Relaxed point defects in CaSn2O3 (Pcca)

Each is one defect in a periodic cell, named by the atoms that it adds and removes. Nearby atoms may have rearranged, and its site needn't be the most stable one. Unless it was free, the lattice is the bulk crystal's, which may come from another functional.

Ca in place of one O atom (Ca9O23Sn16, charge +4), loosely relaxed in r2SCAN+rVV10:
48
Lattice="5.5055 -9.4609 0 5.5055 9.4609 0 5.5055 0 9.7995" pbc="T T T"
O 5.214 -1.492 0.402
O 3.194 1.33 0.407
O 8.486 1.299 0.42
O 5.226 7.89 0.485
Sn 4.672 -6.916 0.974
Sn 3.63 -2.773 1.07
Sn 9.158 -2.758 1.08
Sn 4.608 2.659 1.076
Ca 1.375 -0.134 1.242
Ca 6.956 -0.231 1.304
O 5.548 1.337 2.322
O 8.368 -1.505 2.514
O 2.825 -1.438 2.481
O 10.996 1.336 2.451
Ca 4.137 0.015 3.74
Ca 9.687 -0.036 3.819
Sn 6.288 -6.775 3.917
Sn 6.359 2.69 3.875
Sn 7.534 6.768 3.996
Sn 7.574 -2.763 4.057
O 7.962 -7.926 4.408
O 5.889 -1.522 4.375
O 11.4 -1.484 4.431
O 7.995 1.541 4.446
O 5.221 1.542 5.258
O 8.63 -1.495 5.42
O 10.723 1.508 5.378
O 8.652 8.02 5.373
Sn 9.082 -6.761 5.807
Sn 10.31 -2.677 5.838
Sn 4.807 -2.591 5.776
Sn 9.074 2.583 5.913
Ca 6.873 -0.002 5.953
Ca 12.437 0.014 5.989
O 5.599 -1.401 7.341
O 8.236 1.251 7.346
O 11.087 -1.357 7.359
O 13.826 1.382 7.376
Ca 8.85 5.15 8.039
Ca 9.436 -0.294 8.552
Ca 15.171 -0.113 8.648
Sn 11.758 -2.671 8.833
Sn 11.785 6.731 8.843
Sn 7.468 2.451 8.861
Sn 13.102 2.592 8.859
O 13.557 -1.721 9.337
O 11.348 -8.086 9.402
O 7.939 -1.716 9.416

Ca in place of one O atom (Ca9O23Sn16, charge +3, atomic moments summing to 0.5 μB), loosely relaxed in r2SCAN+rVV10:
48
Lattice="5.5055 -9.4609 0 5.5055 9.4609 0 5.5055 0 9.7995" pbc="T T T"
O 5.236 -1.531 0.392
O 3.18 1.277 0.41
O 8.535 1.342 0.461
O 5.23 7.93 0.505
Sn 4.711 2.595 0.947
Sn 4.683 -6.877 0.992
Sn 3.632 -2.779 1.056
Sn 9.155 -2.724 1.078
Ca 6.959 -0.174 1.236
Ca 1.389 -0.102 1.247
O 5.575 1.322 2.34
O 8.332 -1.475 2.495
O 2.828 -1.44 2.471
O 11.022 1.336 2.471
Ca 4.128 0.031 3.734
Ca 9.677 -0.021 3.803
Sn 6.29 -6.784 3.942
Sn 6.332 2.69 3.865
Sn 7.54 -2.756 4.029
Sn 7.527 6.775 3.986
O 7.945 -7.951 4.43
O 5.861 -1.537 4.403
O 11.381 -1.492 4.42
O 7.986 1.546 4.449
O 5.215 1.525 5.258
O 8.613 -1.503 5.389
O 10.702 1.484 5.387
O 8.632 8.023 5.363
Sn 9.069 -6.788 5.843
Sn 10.287 -2.693 5.815
Sn 4.769 -2.575 5.82
Sn 9.062 2.576 5.917
Ca 6.872 0.004 5.95
Ca 12.423 0.012 6.007
O 11.075 -1.4 7.343
O 8.236 1.24 7.348
O 5.593 -1.37 7.355
O 13.8 1.351 7.364
Ca 8.96 5.071 8.12
Ca 9.479 -0.274 8.568
Ca 15.167 -0.054 8.656
Sn 11.796 -2.691 8.81
Sn 7.494 2.439 8.888
Sn 13.021 2.585 8.868
Sn 11.775 6.765 8.858
O 13.574 -1.703 9.312
O 11.355 -8.066 9.405
O 7.949 -1.707 9.403

Ca in place of one O atom (Ca9O23Sn16, charge +1, atomic moments summing to 0.4 μB), loosely relaxed in r2SCAN+rVV10:
48
Lattice="5.5055 -9.4609 0 5.5055 9.4609 0 5.5055 0 9.7995" pbc="T T T"
O 5.23 -1.433 0.44
O 8.513 1.472 0.414
O 3.134 1.339 0.469
O 5.209 8.061 0.503
Sn 9.105 -2.659 0.895
Sn 4.81 2.534 0.939
Sn 4.639 -6.783 0.954
Sn 3.626 -2.669 1.013
Ca 6.968 -0.066 1.209
Ca 1.395 0.021 1.238
O 8.276 -1.506 2.438
O 5.554 1.288 2.447
O 10.945 1.362 2.443
O 2.771 -1.401 2.473
Ca 9.656 -0.095 3.743
Ca 4.124 -0.025 3.764
Sn 6.305 2.639 3.945
Sn 7.498 6.739 3.942
Sn 6.239 -6.857 3.962
Sn 7.49 -2.787 3.962
O 7.912 -8.021 4.408
O 11.352 -1.557 4.429
O 7.961 1.444 4.438
O 5.808 -1.622 4.457
O 8.58 -1.566 5.334
O 10.667 1.33 5.32
O 5.18 1.445 5.321
O 8.593 7.946 5.365
Sn 9.018 -6.83 5.835
Sn 10.25 -2.718 5.855
Sn 9.069 2.488 5.909
Sn 10.212 6.834 5.932
Ca 6.873 -0.051 5.957
Ca 12.4 -0.044 6.019
O 11.022 -1.395 7.344
O 13.75 1.332 7.328
O 5.537 -1.306 7.37
O 8.179 1.215 7.356
Ca 10.195 4.352 8.22
Ca 9.595 -0.089 8.627
Ca 15.154 0.072 8.657
Sn 11.828 -2.646 8.842
Sn 12.764 2.559 8.795
Sn 7.536 2.547 8.875
Sn 11.82 6.937 8.9
O 13.485 -1.467 9.336
O 11.351 -7.946 9.394
O 7.98 -1.509 9.39

Sn in place of one O atom (Ca8O23Sn17, charge +2), loosely relaxed in r2SCAN+rVV10:
48
Lattice="5.5055 -9.4609 0 5.5055 9.4609 0 5.5055 0 9.7995" pbc="T T T"
O 5.229 -1.53 0.508
O 3.081 1.405 0.487
O 5.239 7.899 0.537
O 8.576 1.361 0.568
Sn 3.587 -2.639 0.968
Sn 4.705 2.599 1.029
Sn 9.112 -2.748 1.08
Sn 4.76 -7.051 1.168
Ca 1.456 -0.124 1.153
Ca 6.895 -0.083 1.294
O 2.827 -1.486 2.48
O 8.309 -1.445 2.549
O 5.484 1.309 2.518
Ca 4.155 -0.061 3.845
Ca 9.596 -0.091 3.896
Sn 7.507 -2.735 4.042
Sn 6.276 2.599 4.005
Sn 7.491 6.713 4.007
Sn 6.357 -6.684 4.109
O 7.948 -7.976 4.48
O 5.855 -1.55 4.501
O 11.372 -1.507 4.451
O 7.924 1.408 4.491
O 10.706 1.467 5.298
O 5.184 1.413 5.441
O 8.589 7.915 5.393
O 8.63 -1.535 5.451
Sn 10.29 -2.721 5.895
Sn 9.015 2.613 5.876
Sn 10.238 6.731 5.903
Sn 9.081 -6.871 5.962
Ca 12.416 -0.044 6.041
Ca 6.882 -0.075 6.1
O 5.522 -1.45 7.416
O 11.096 -1.426 7.4
O 8.272 1.31 7.387
O 13.766 1.293 7.436
Ca 15.166 -0.109 8.732
Ca 9.67 -0.041 8.669
Sn 11.887 -2.644 8.904
Sn 7.456 2.556 8.89
Sn 11.813 6.718 8.883
Sn 9.722 -4.89 8.994
Sn 12.989 2.492 8.964
O 7.962 -1.527 9.411
O 11.339 1.399 9.422
O 11.365 -8.128 9.503
O 13.504 -1.55 9.458

Sn in place of one O atom (Ca8O23Sn17, charge +4), loosely relaxed in r2SCAN+rVV10:
48
Lattice="5.5055 -9.4609 0 5.5055 9.4609 0 5.5055 0 9.7995" pbc="T T T"
O 5.218 -1.375 0.427
O 3.136 1.452 0.394
O 8.458 1.466 0.377
O 5.22 7.921 0.478
Sn 9.061 -2.696 0.865
Sn 4.675 -6.827 0.98
Sn 3.683 -2.683 1.059
Ca 1.387 -0.047 1.236
Ca 6.963 -0.124 1.281
Sn 4.422 2.754 1.289
O 8.297 -1.584 2.447
O 10.944 1.34 2.43
O 5.492 1.369 2.355
O 2.793 -1.412 2.488
Ca 4.155 -0.065 3.772
Ca 9.685 -0.135 3.765
Sn 6.264 -6.838 3.924
Sn 6.361 2.657 3.926
Sn 7.528 -2.859 4.013
Sn 7.515 6.726 3.957
O 7.964 -7.987 4.354
O 11.389 -1.55 4.435
O 7.981 1.438 4.405
O 5.807 -1.721 4.506
O 8.596 -1.574 5.346
O 10.712 1.398 5.345
O 5.218 1.465 5.28
O 8.613 7.958 5.4
Sn 9.077 -6.796 5.736
Sn 9.08 2.512 5.846
Sn 10.285 -2.716 5.866
Ca 6.891 -0.079 5.957
Ca 12.419 -0.036 5.991
Sn 10.173 6.823 5.981
O 11.039 -1.344 7.344
O 8.214 1.28 7.33
O 13.791 1.413 7.323
O 5.574 -1.393 7.393
Sn 9.833 4.578 8.182
Ca 9.512 -0.171 8.592
Ca 15.155 -0.005 8.636
Sn 11.803 -2.63 8.829
Sn 7.422 2.558 8.787
Sn 13.155 2.728 8.755
Sn 11.868 6.841 8.892
O 11.319 -8.002 9.383
O 7.976 -1.56 9.425
O 13.473 -1.465 9.366

Sn in place of one O atom (Ca8O23Sn17, charge -2), loosely relaxed in r2SCAN+rVV10:
48
Lattice="5.5055 -9.4609 0 5.5055 9.4609 0 5.5055 0 9.7995" pbc="T T T"
O 5.253 7.768 0.281
O 8.516 1.505 0.432
O 5.224 -1.3 0.514
O 2.878 1.442 0.517
Sn 9.064 -2.746 0.83
Sn 4.701 -6.846 0.984
Sn 3.6 -2.587 0.974
Ca 1.29 -0.101 1.12
Ca 6.978 0.06 1.245
Sn 4.162 2.847 1.481
O 8.336 -1.417 2.407
O 5.493 1.347 2.405
O 2.71 -1.391 2.481
O 10.98 1.224 2.461
Ca 4.132 -0.038 3.731
Ca 9.646 -0.07 3.815
Sn 6.278 -6.894 3.899
Sn 7.501 -2.729 3.864
Sn 6.382 2.599 3.912
Sn 7.457 6.757 3.966
O 5.827 -1.552 4.332
O 7.909 -8.1 4.417
O 7.935 1.324 4.37
O 11.328 -1.55 4.527
O 8.554 -1.571 5.334
O 5.2 1.437 5.291
O 10.684 1.404 5.335
O 8.578 7.924 5.36
Sn 9.066 -6.815 5.715
Sn 10.241 6.729 5.791
Ca 6.865 -0.059 5.944
Sn 10.197 -2.675 5.961
Sn 9.107 2.633 5.988
Ca 12.401 0.012 6.07
O 5.456 -1.394 7.248
O 8.12 1.242 7.335
O 13.86 1.379 7.267
O 10.951 -1.28 7.408
Sn 6.509 -2.705 8.612
Ca 15.134 -0.03 8.598
Ca 9.583 0.149 8.745
Sn 13.474 2.989 8.693
Sn 10.693 3.48 8.68
Sn 7.352 2.6 8.79
Sn 11.757 -2.553 8.907
O 13.443 -1.42 9.329
O 11.249 -8.092 9.384
O 8.034 -1.398 9.399

Sn in place of one O atom (Ca8O23Sn17, charge -4), loosely relaxed in r2SCAN+rVV10:
48
Lattice="5.5055 -9.4609 0 5.5055 9.4609 0 5.5055 0 9.7995" pbc="T T T"
O 5.199 -1.513 0.267
O 3.107 1.416 0.389
O 8.554 1.36 0.435
O 5.219 7.959 0.528
Sn 3.639 -2.768 0.882
Sn 9.071 -2.743 1.047
Ca 1.431 -0.022 0.966
Sn 4.701 2.582 0.978
Ca 6.859 -0.105 1.093
Sn 6.122 -4.834 1.532
Sn 9.372 2.83 2.001
O 2.774 -1.414 2.363
O 5.473 1.224 2.439
O 8.194 -1.466 2.499
Ca 4.113 -0.096 3.783
Sn 7.417 6.73 3.794
Ca 9.514 -0.077 3.852
Sn 6.286 2.523 3.948
Sn 6.276 -6.586 3.954
Sn 7.384 -2.801 3.993
O 11.279 -1.535 4.311
O 7.924 -8.057 4.377
O 5.782 -1.577 4.533
O 7.795 1.25 4.554
O 8.503 7.853 5.261
O 8.541 -1.53 5.426
O 10.564 1.188 5.444
O 5.12 1.322 5.373
Sn 8.986 -6.902 5.829
Sn 10.215 -2.711 5.8
Sn 9.067 2.539 5.775
Ca 12.354 -0.049 5.927
Sn 10.131 6.665 5.862
Ca 6.808 -0.067 6.242
O 11.013 -1.418 7.254
O 13.722 1.236 7.327
O 8.33 1.35 7.322
O 5.363 -1.53 7.378
Ca 9.683 -0.035 8.552
Sn 11.904 -2.807 8.737
Ca 15.146 -0.024 8.726
Sn 7.345 2.574 8.805
Sn 13.054 2.586 8.867
Sn 11.779 6.74 8.893
O 6.036 1.064 8.961
O 7.921 -1.491 9.213
O 11.335 1.46 9.34
O 13.494 -1.602 9.414

Sn in place of one O atom (Ca8O23Sn17, charge +3, atomic moments summing to 0.5 μB), loosely relaxed in r2SCAN+rVV10:
48
Lattice="5.5055 -9.4609 0 5.5055 9.4609 0 5.5055 0 9.7995" pbc="T T T"
O 5.221 -1.404 0.43
O 3.118 1.398 0.416
O 8.462 1.478 0.389
O 5.219 7.931 0.449
Sn 9.068 -2.677 0.91
Sn 4.667 -6.844 1.007
Sn 3.66 -2.692 1.032
Ca 1.374 -0.071 1.227
Ca 6.966 -0.101 1.261
Sn 4.416 2.749 1.268
O 5.517 1.362 2.344
O 8.31 -1.503 2.466
O 2.789 -1.425 2.476
O 10.964 1.314 2.453
Ca 4.157 -0.06 3.749
Ca 9.69 -0.116 3.792
Sn 6.272 -6.85 3.936
Sn 6.359 2.655 3.908
Sn 7.534 -2.803 3.987
Sn 7.524 6.729 3.966
O 7.956 -8.012 4.364
O 5.841 -1.632 4.441
O 11.389 -1.555 4.447
O 7.992 1.46 4.426
O 5.218 1.469 5.267
O 8.604 -1.563 5.368
O 10.714 1.397 5.371
O 8.633 7.952 5.38
Sn 9.068 -6.806 5.74
Sn 10.283 -2.715 5.876
Sn 9.085 2.506 5.885
Sn 10.232 6.804 5.901
Ca 6.88 -0.072 5.954
Ca 12.436 -0.041 6.004
O 8.206 1.257 7.342
O 13.782 1.417 7.32
O 5.558 -1.392 7.364
O 11.053 -1.358 7.353
Sn 9.719 4.56 8.193
Ca 9.527 -0.171 8.606
Ca 15.136 -0.008 8.631
Sn 11.827 -2.642 8.836
Sn 7.423 2.515 8.825
Sn 13.157 2.787 8.759
Sn 11.848 6.828 8.858
O 11.302 -8.021 9.396
O 7.971 -1.571 9.399
O 13.471 -1.465 9.374

Sn in place of one O atom (Ca8O23Sn17, charge -1, atomic moments summing to 0.5 μB), loosely relaxed in r2SCAN+rVV10:
48
Lattice="5.5055 -9.4609 0 5.5055 9.4609 0 5.5055 0 9.7995" pbc="T T T"
O 2.938 1.454 0.444
O 8.545 1.49 0.423
O 5.213 7.858 0.373
O 5.199 -1.303 0.489
Sn 9.032 -2.697 0.891
Sn 4.722 -6.857 1.01
Sn 3.603 -2.602 0.971
Ca 1.329 -0.06 1.127
Ca 6.961 0.078 1.236
Sn 4.11 2.869 1.518
O 8.295 -1.413 2.429
O 5.457 1.358 2.386
O 2.725 -1.387 2.46
O 11.006 1.227 2.472
Ca 4.134 -0.042 3.735
Ca 9.652 -0.077 3.805
Sn 6.282 -6.885 3.914
Sn 7.489 -2.729 3.903
Sn 6.361 2.6 3.88
Sn 7.467 6.769 3.957
O 7.925 1.329 4.343
O 7.912 -8.096 4.412
O 5.822 -1.556 4.375
O 11.336 -1.54 4.512
O 5.206 1.442 5.282
O 10.669 1.41 5.341
O 8.562 -1.574 5.355
O 8.587 7.934 5.363
Sn 9.07 -6.816 5.703
Sn 10.229 6.729 5.813
Sn 10.226 -2.674 5.943
Ca 6.86 -0.061 5.95
Sn 9.054 2.626 5.88
Ca 12.406 0.016 6.059
O 5.502 -1.435 7.305
O 8.139 1.278 7.299
O 13.881 1.378 7.264
O 10.972 -1.287 7.398
Ca 15.137 -0.022 8.619
Sn 10.783 3.354 8.625
Ca 9.545 0.082 8.69
Sn 13.56 2.988 8.685
Sn 7.352 2.612 8.758
Sn 11.886 6.759 8.764
Sn 11.762 -2.56 8.899
O 7.983 -1.471 9.35
O 11.275 -8.079 9.38
O 13.435 -1.417 9.355

Sn in place of one O atom (Ca8O23Sn17, charge -3, atomic moments summing to 0.5 μB), loosely relaxed in r2SCAN+rVV10:
48
Lattice="5.5055 -9.4609 0 5.5055 9.4609 0 5.5055 0 9.7995" pbc="T T T"
O 5.183 -1.52 0.324
O 3.107 1.402 0.404
O 8.557 1.387 0.386
O 5.202 7.963 0.517
Sn 3.603 -2.757 0.935
Ca 1.401 -0.015 0.983
Sn 4.701 2.584 0.972
Sn 9.079 -2.731 1.061
Ca 6.864 -0.091 1.094
Sn 6.107 -4.762 1.596
Sn 9.257 2.826 1.912
O 2.745 -1.415 2.387
O 5.483 1.234 2.438
O 8.202 -1.433 2.506
Sn 6.219 -6.897 3.711
Ca 4.133 -0.11 3.768
Sn 7.415 6.727 3.837
Ca 9.506 -0.084 3.875
Sn 6.287 2.543 3.936
Sn 7.416 -2.765 4.006
O 7.916 -8.113 4.368
O 11.273 -1.551 4.36
O 5.809 -1.551 4.537
O 7.823 1.307 4.575
O 10.653 1.309 5.342
O 8.522 7.851 5.286
O 5.116 1.35 5.36
O 8.545 -1.498 5.469
Sn 8.962 -6.91 5.78
Sn 10.196 -2.705 5.849
Sn 9.084 2.585 5.792
Sn 10.166 6.675 5.853
Ca 12.366 -0.075 5.953
Ca 6.809 -0.028 6.262
O 11.016 -1.405 7.294
O 13.725 1.241 7.303
O 8.405 1.351 7.314
O 5.391 -1.536 7.378
Ca 9.661 -0.048 8.603
Ca 15.148 -0.033 8.698
Sn 11.87 -2.777 8.781
Sn 7.367 2.549 8.798
Sn 13.012 2.584 8.81
O 6.069 1.024 8.903
Sn 11.769 6.728 8.903
O 7.942 -1.554 9.276
O 11.33 1.444 9.336
O 13.484 -1.608 9.416

Sn in place of one Ca atom (Ca7O24Sn17, charge +2), loosely relaxed in r2SCAN+rVV10:
48
Lattice="5.5055 -9.4609 0 5.5055 9.4609 0 5.5055 0 9.7995" pbc="T T T"
O 5.161 -1.447 0.458
O 2.934 1.351 0.513
O 8.6 1.444 0.457
O 5.326 8.112 0.512
Sn 4.739 -6.886 0.955
Sn 3.515 -2.576 0.956
Sn 9.122 -2.62 1.038
Sn 1.375 0.005 0.969
Sn 4.641 2.62 1.038
Ca 6.88 -0.001 1.193
O 2.531 -1.101 2.293
O 11.227 1.102 2.295
O 8.266 -1.377 2.484
O 5.495 1.375 2.484
Sn 6.378 -6.857 3.847
Ca 4.127 0.033 3.781
Ca 9.632 -0.036 3.781
Sn 7.385 6.856 3.847
Sn 7.469 -2.672 3.983
Sn 6.292 2.671 3.983
O 5.816 -1.481 4.435
O 7.943 1.476 4.435
O 7.986 -7.957 4.475
O 11.28 -1.507 4.472
O 10.723 1.495 5.244
O 8.544 7.964 5.245
O 8.575 -1.493 5.397
O 5.187 1.492 5.399
Sn 9.08 2.666 5.8
Sn 10.185 6.791 5.803
Sn 9.051 -6.781 5.914
Sn 10.215 -2.681 5.913
Ca 6.88 -0.002 6.038
Ca 12.387 -0.001 6.005
O 5.452 -1.38 7.342
O 8.31 1.377 7.34
O 11.067 -1.374 7.378
O 13.704 1.373 7.378
Ca 9.708 0.021 8.613
Ca 15.063 -0.022 8.61
Sn 7.492 2.634 8.795
Sn 11.775 6.82 8.794
Sn 11.829 -2.664 8.882
Sn 12.944 2.664 8.882
O 11.413 -8.156 9.371
O 13.488 -1.507 9.42
O 7.848 -1.303 9.374
O 11.285 1.507 9.418

Sn in place of one Ca atom (Ca7O24Sn17, charge +1, atomic moments summing to 0.8 μB), loosely relaxed in r2SCAN+rVV10:
48
Lattice="5.5055 -9.4609 0 5.5055 9.4609 0 5.5055 0 9.7995" pbc="T T T"
O 5.187 -1.489 0.429
O 8.573 1.485 0.426
O 3 1.403 0.472
O 5.256 8.054 0.475
Sn 4.7 -6.804 0.925
Sn 3.554 -2.659 0.927
Sn 9.081 -2.629 1
Sn 4.679 2.629 0.998
Sn 1.374 -0.001 1.124
Ca 6.88 -0.001 1.15
O 2.754 -1.353 2.397
O 11.008 1.352 2.396
O 8.267 -1.354 2.461
O 5.494 1.354 2.461
Ca 4.124 0.01 3.779
Ca 9.637 -0.009 3.778
Sn 6.308 -6.795 3.924
Sn 7.453 6.795 3.925
Sn 7.477 -2.658 3.954
Sn 6.284 2.658 3.954
O 7.942 -7.965 4.44
O 5.825 -1.482 4.438
O 11.323 -1.497 4.438
O 7.934 1.479 4.44
O 10.698 1.496 5.326
O 8.568 7.967 5.325
O 8.583 -1.487 5.372
O 5.18 1.489 5.375
Sn 9.045 2.662 5.836
Sn 10.22 6.8 5.836
Sn 9.034 -6.793 5.864
Sn 10.232 -2.669 5.863
Ca 6.88 -0.001 6.024
Ca 12.385 0 6.005
O 5.489 -1.363 7.346
O 11.042 -1.371 7.347
O 8.273 1.361 7.345
O 13.73 1.369 7.347
Ca 9.672 0.001 8.625
Ca 15.099 -0.004 8.625
Sn 11.835 -2.663 8.833
Sn 7.473 2.626 8.819
Sn 12.937 2.661 8.832
Sn 11.794 6.832 8.82
O 11.393 -8.116 9.403
O 13.476 -1.486 9.377
O 7.873 -1.346 9.405
O 11.296 1.485 9.375
